Relaxed structures: C2/m TaAs2(20-1) on C2/c Ta2O5(110)

5 cells of TaAs2(20-1) on 3 of Ta2O5(110), with [112] along [1-10]; the film is strained by −1.9% and −3.2% in the plane and +1.2% along its normal. The learned potential PET-MAD placed the film on the substrate, for up to three pairs of terminations. DFT then relaxed up to 6 Å on each side of the interface, with the rest of the substrate held and the rest of the film rigid, and the same atoms of each slab alone.

The interface (60 As, 120 O and 78 Ta atoms), relaxed in r2SCAN+rVV10:
258
Lattice="-1.585 6.6548 0 -14.9476 -6.6548 0 0 0 44.8" pbc="T T F"
O -13.883 -0.141 6.677
O -8.372 -0.141 6.677
O -2.861 -0.141 6.677
O -12.857 -3.205 6.81
O -7.346 -3.205 6.81
O -3.42 3.45 6.81
Ta -12.804 -5.032 7.324
Ta -8.878 1.623 7.324
Ta -3.367 1.623 7.324
O -15.318 -2.729 7.731
O -9.807 -2.729 7.731
O -5.881 3.926 7.731
O -14.514 -5.247 7.83
O -10.588 1.407 7.83
O -5.077 1.407 7.83
Ta -13.658 -1.652 7.92
Ta -8.148 -1.652 7.92
Ta -4.222 5.003 7.92
O -11.61 -4.892 8.687
O -7.684 1.763 8.687
O -2.173 1.763 8.687
O -12.096 -1.028 8.767
O -6.585 -1.028 8.767
O -2.66 5.627 8.767
Ta -15.474 -3.965 9.153
Ta -9.963 -3.965 9.153
O -14.812 -0.696 9.244
O -9.301 -0.696 9.244
O -3.79 -0.696 9.244
Ta -6.038 2.69 9.153
O -13.653 -3.132 9.579
O -8.142 -3.132 9.579
O -4.216 3.523 9.579
O -10.936 -2.797 10.313
Ta -16.37 -0.648 10.288
Ta -10.859 -0.648 10.288
Ta -5.348 -0.648 10.288
O -7.01 3.858 10.313
O -1.499 3.858 10.313
O -15.063 -5.469 10.391
O -11.137 1.186 10.391
O -5.626 1.186 10.391
O -12.386 -5.09 11.311
O -8.46 1.565 11.311
O -2.949 1.565 11.311
Ta -12.751 -3.217 11.357
Ta -7.24 -3.217 11.357
O -12.643 -1.109 11.409
O -7.132 -1.109 11.409
Ta -3.314 3.437 11.357
O -3.206 5.546 11.409
O -15.412 -0.868 12.09
O -9.901 -0.868 12.09
O -4.391 -0.868 12.09
O -14.288 -3.242 12.35
O -8.778 -3.242 12.35
O -4.852 3.413 12.35
Ta -13.624 0.199 12.575
Ta -8.113 0.199 12.575
Ta -2.602 0.199 12.575
O -11.533 -3.044 12.858
O -7.607 3.611 12.858
O -2.096 3.611 12.858
O -12.095 0.906 13.327
O -6.585 0.906 13.327
O -1.074 0.906 13.327
Ta -15.515 -2.336 13.611
Ta -10.004 -2.336 13.611
Ta -6.078 4.319 13.611
O -13.266 -5.55 13.836
O -9.34 1.105 13.836
O -3.829 1.105 13.836
O -13.727 -1.27 14.096
O -8.216 -1.27 14.096
O -4.29 5.385 14.096
O -10.972 -1.017 14.744
O -5.461 -1.017 14.744
O -1.535 5.638 14.744
Ta -14.795 -5.561 14.869
O -15.155 -3.684 14.918
O -9.644 -3.684 14.918
Ta -10.869 1.094 14.869
Ta -5.358 1.094 14.869
O -5.718 2.971 14.918
O -12.399 -3.35 15.775
Ta -12.76 -1.473 15.824
Ta -7.249 -1.473 15.824
O -8.474 3.305 15.775
O -2.963 3.305 15.775
Ta -3.323 5.182 15.824
O -12.657 0.638 15.948
O -7.146 0.638 15.948
O -1.635 0.638 15.948
O -13.827 -5.764 16.596
O -9.901 0.891 16.596
O -4.391 0.891 16.596
O -14.288 -1.484 16.857
O -8.778 -1.484 16.857
O -4.852 5.171 16.857
Ta -12.039 -4.697 17.082
Ta -8.113 1.957 17.082
Ta -2.603 1.957 17.082
O -11.533 -1.285 17.365
O -6.022 -1.285 17.365
O -2.096 5.37 17.365
O -10.51 -3.99 17.834
O -6.585 2.665 17.834
O -1.074 2.665 17.834
Ta -15.515 -0.578 18.118
Ta -10.004 -0.578 18.118
Ta -4.493 -0.578 18.118
O -13.266 -3.792 18.343
O -9.34 2.863 18.343
O -3.829 2.863 18.343
O -13.727 0.489 18.603
O -8.216 0.489 18.603
O -2.705 0.489 18.603
O -14.915 -5.924 19.251
Ta -14.803 -3.781 19.341
O -10.969 0.741 19.263
O -5.479 0.731 19.281
Ta -5.374 2.85 19.346
Ta -9.29 -3.798 19.357
O -15.178 -1.919 19.414
O -9.636 -1.921 19.415
O -5.747 4.721 19.418
O -3.058 5.031 20.242
O -12.463 -1.587 20.289
Ta -1.674 0.221 20.325
O -11.072 -4.218 20.411
O -6.902 -1.568 20.405
Ta -12.746 0.249 20.355
Ta -7.237 0.263 20.409
O -1.678 2.4 20.376
O -7.163 2.431 20.451
O -13.894 -3.91 21.067
O -9.95 2.732 21.114
O -4.492 2.662 21.129
O -14.321 0.305 21.338
O -3.294 0.203 21.376
O -8.794 0.291 21.457
Ta -2.659 3.573 21.526
Ta -12.064 -3.054 21.579
Ta -8.157 3.56 21.646
O -0.536 0.564 21.835
O -11.536 0.578 21.889
O -5.998 0.581 21.956
O -1.112 4.496 22.119
O -10.529 -2.105 22.219
O -6.56 4.349 22.468
Ta -4.321 1.122 22.647
Ta -13.893 -5.414 22.66
Ta -9.998 1.204 22.751
O -3.748 4.736 22.826
O -12.235 -4.35 22.946
O -7.665 -1.85 22.935
O -13.142 -1.844 22.884
O -2.792 2.298 22.948
O -8.348 2.295 23.033
Ta -14.813 -2.089 23.488
Ta -9.299 -2.078 23.613
O -14.757 -3.993 23.712
O -9.274 -3.984 23.796
Ta -5.269 4.545 23.759
O -15.307 -0.186 23.899
O -3.946 -0.164 24.127
O -9.848 -0.151 24.183
O -5.157 2.539 24.238
As -11.769 -1.975 25.975
As -3.442 4.722 25.995
As -15.071 -1.963 26.127
As -8.427 -1.978 26.141
As -5.235 -1.965 26.052
As -8.342 1.905 26.103
As -1.779 1.887 26.069
As -5.137 1.982 26.085
As -13.434 -4.791 26.252
As -11.793 1.894 26.263
Ta -10.086 -0.01 26.712
Ta -3.497 0.017 26.721
Ta -13.407 -0.051 26.925
Ta -6.817 0.001 26.887
Ta -0.187 -0.021 26.896
Ta -13.413 -2.755 28.017
Ta -6.812 -2.774 28.016
Ta -10.136 -2.733 28.007
Ta -5.103 3.918 27.954
Ta -1.813 3.881 27.982
As -10.065 1.944 28.508
As -3.446 1.942 28.511
As -15.112 -4.685 28.558
As -11.8 -4.701 28.556
As -6.788 1.964 28.574
As -11.743 -0.804 28.811
As -8.471 -0.794 28.817
As -5.145 -0.803 28.8
As -1.871 -0.797 28.797
As -15.085 -0.826 28.851
As -13.42 -2.507 30.703
As -10.116 -2.515 30.709
As -6.812 -2.501 30.7
As -5.091 4.136 30.7
As -1.793 4.147 30.693
As -15.117 -5.298 30.917
As -13.396 1.357 30.917
As -10.089 1.357 30.917
As -6.783 1.357 30.917
As -3.476 1.357 30.917
Ta -15.063 -0.572 31.536
Ta -11.756 -0.572 31.536
Ta -8.45 -0.572 31.536
Ta -5.143 -0.572 31.536
Ta -1.836 -0.572 31.536
Ta -15.09 -3.317 32.662
Ta -11.783 -3.317 32.662
Ta -8.477 -3.317 32.662
Ta -6.755 3.338 32.662
Ta -3.449 3.338 32.662
As -13.45 -5.246 33.281
As -11.729 1.409 33.281
As -8.422 1.408 33.281
As -5.116 1.409 33.281
As -1.809 1.409 33.281
As -13.419 -1.385 33.507
As -10.112 -1.385 33.507
As -6.806 -1.385 33.507
As -3.499 -1.385 33.507
As -1.778 5.27 33.507
As -15.079 -3.07 35.354
As -11.772 -3.07 35.354
As -8.466 -3.07 35.354
As -6.744 3.585 35.354
As -3.438 3.585 35.354
As -13.47 -5.87 35.597
As -11.748 0.785 35.597
As -8.442 0.785 35.597
As -5.135 0.785 35.597
As -1.829 0.785 35.597
Ta -13.41 -1.129 36.23
Ta -10.103 -1.129 36.23
Ta -6.796 -1.129 36.23
Ta -3.49 -1.129 36.23
Ta -1.768 5.526 36.23
Ta -13.438 -3.892 37.291
Ta -10.131 -3.892 37.291
Ta -8.41 2.762 37.291
Ta -5.103 2.762 37.291
Ta -1.796 2.762 37.291
As -15.093 -5.776 38.024
As -13.371 0.879 38.024
As -10.065 0.879 38.024
As -6.758 0.879 38.024
As -3.452 0.879 38.024
As -15.071 -2.002 38.224
As -11.764 -2.002 38.224
As -8.458 -2.002 38.224
As -5.151 -2.002 38.224
As -3.43 4.652 38.224

The strained slab of C2/m TaAs2(20-1) alone (60 As and 30 Ta atoms), relaxed in r2SCAN+rVV10:
90
Lattice="-1.585 6.6548 0 -14.9476 -6.6548 0 0 0 25.6" pbc="T T F"
As -15.083 -1.979 6.699
As -11.776 -1.979 6.699
As -8.47 -1.979 6.699
As -5.163 -1.979 6.699
As -3.442 4.676 6.699
As -13.479 -4.81 6.754
As -11.758 1.845 6.754
As -8.451 1.845 6.754
As -5.144 1.845 6.754
As -1.838 1.845 6.754
Ta -13.415 -0.043 7.57
Ta -10.109 -0.043 7.57
Ta -6.802 -0.043 7.57
Ta -3.496 -0.043 7.57
Ta -0.189 -0.043 7.57
Ta -13.437 -2.801 8.681
Ta -10.131 -2.801 8.681
Ta -6.824 -2.801 8.681
Ta -5.102 3.854 8.681
Ta -1.796 3.854 8.681
As -15.106 -4.731 9.259
As -11.799 -4.731 9.259
As -10.078 1.924 9.259
As -6.771 1.924 9.259
As -3.465 1.924 9.259
As -15.076 -0.863 9.516
As -11.77 -0.863 9.516
As -8.463 -0.863 9.516
As -5.157 -0.863 9.516
As -3.435 5.792 9.516
As -13.428 -2.539 11.396
As -10.121 -2.539 11.396
As -6.815 -2.539 11.396
As -5.093 4.116 11.396
As -1.787 4.116 11.396
As -15.12 -5.332 11.623
As -13.398 1.323 11.623
As -10.092 1.323 11.623
As -6.785 1.323 11.623
As -3.479 1.323 11.623
Ta -15.065 -0.606 12.242
Ta -11.759 -0.606 12.242
Ta -8.452 -0.605 12.242
Ta -5.146 -0.606 12.242
Ta -1.839 -0.606 12.242
Ta -15.092 -3.35 13.368
Ta -11.786 -3.35 13.368
Ta -8.479 -3.35 13.368
Ta -6.758 3.305 13.368
Ta -3.451 3.305 13.368
As -13.453 -5.28 13.987
As -11.731 1.375 13.987
As -8.425 1.375 13.987
As -5.118 1.375 13.987
As -1.811 1.375 13.987
As -13.422 -1.419 14.213
As -10.115 -1.419 14.213
As -6.808 -1.419 14.213
As -3.502 -1.419 14.213
As -1.78 5.236 14.213
As -15.081 -3.104 16.06
As -11.775 -3.104 16.06
As -8.468 -3.104 16.06
As -6.747 3.551 16.06
As -3.44 3.551 16.06
As -13.472 -5.903 16.303
As -11.751 0.752 16.303
As -8.444 0.752 16.303
As -5.138 0.752 16.303
As -1.831 0.752 16.303
Ta -13.412 -1.163 16.936
Ta -10.106 -1.163 16.936
Ta -6.799 -1.163 16.936
Ta -3.493 -1.163 16.936
Ta -1.771 5.492 16.936
Ta -13.44 -3.926 17.997
Ta -10.134 -3.926 17.997
Ta -8.412 2.729 17.997
Ta -5.106 2.729 17.997
Ta -1.799 2.729 17.997
As -15.095 -5.809 18.73
As -13.374 0.846 18.73
As -10.067 0.846 18.73
As -6.761 0.846 18.73
As -3.454 0.846 18.73
As -15.073 -2.036 18.93
As -11.767 -2.036 18.93
As -8.46 -2.036 18.93
As -5.154 -2.036 18.93
As -3.432 4.619 18.93
